Relaxed point defects in Ni2Si (Pnma)

Each is one defect in a periodic cell, named by the atoms that it adds and removes. Nearby atoms may have rearranged, and its site needn't be the most stable one. Unless it was free, the lattice is the bulk crystal's, which may come from another functional.

One Si vacancy (Ni48Si23), relaxed in r2SCAN:
71
Lattice="0 -7.396 7.0057 4.9349 11.094 0 0 22.1881 0" pbc="T T T"
Ni 0.85 4.634 0.422
Ni 0.837 8.329 0.428
Ni 0.762 12.014 0.433
Ni 0.832 15.709 0.423
Ni 0.839 19.407 0.417
Ni 0.944 23.111 0.485
Si 3.518 8.345 0.813
Si 3.628 12.018 0.834
Si 3.523 15.694 0.812
Si 3.509 19.404 0.787
Si 3.414 23.109 0.819
Si 3.506 26.82 0.803
Ni 2.258 6.488 1.432
Ni 2.25 10.202 1.409
Ni 2.249 13.838 1.418
Ni 2.255 17.552 1.437
Ni 2.257 21.202 1.465
Ni 2.258 25.017 1.471
Ni 4.728 10.182 2.02
Ni 4.73 13.85 2.028
Ni 4.724 17.571 2.068
Ni 4.713 21.278 2.085
Ni 4.713 24.95 2.089
Ni 4.723 28.652 2.069
Si 1.017 4.602 2.71
Si 1.05 8.337 2.7
Si 1.053 12.018 2.701
Si 1.041 15.699 2.71
Si 1.017 19.433 2.713
Ni 3.285 4.618 3.092
Ni 3.318 8.321 3.091
Ni 3.306 12.017 3.071
Ni 3.311 15.714 3.083
Ni 3.289 19.419 3.077
Ni 3.168 23.114 3.051
Ni 1.571 2.734 3.905
Ni 1.629 6.472 3.92
Ni 1.686 10.173 3.923
Ni 1.669 13.861 3.933
Ni 1.615 17.562 3.927
Ni 1.566 21.306 3.897
Si 3.902 6.457 4.311
Si 3.986 10.198 4.258
Si 3.977 13.84 4.26
Si 3.892 17.578 4.309
Si 3.817 21.294 4.294
Si 3.827 24.933 4.296
Ni 0.22 4.635 4.947
Ni 0.21 8.354 4.921
Ni 0.205 12.01 4.913
Ni 0.212 15.683 4.947
Ni 0.215 -2.782 4.953
Ni 0.219 0.926 4.993
Ni 2.689 15.719 5.538
Ni 2.684 0.94 5.569
Ni 2.685 4.627 5.619
Ni 2.679 8.298 5.573
Ni 2.681 12.015 5.557
Ni 2.685 19.415 5.576
Si 1.424 -0.914 6.177
Si 1.403 2.785 6.181
Si 1.409 6.461 6.202
Si 1.435 10.163 6.195
Si 1.459 13.874 6.222
Si 1.46 17.553 6.227
Ni 4.133 2.78 6.571
Ni 4.138 6.466 6.582
Ni 4.086 10.153 6.575
Ni 4.072 13.874 6.579
Ni 4.086 17.559 6.594
Ni 4.103 21.275 6.581
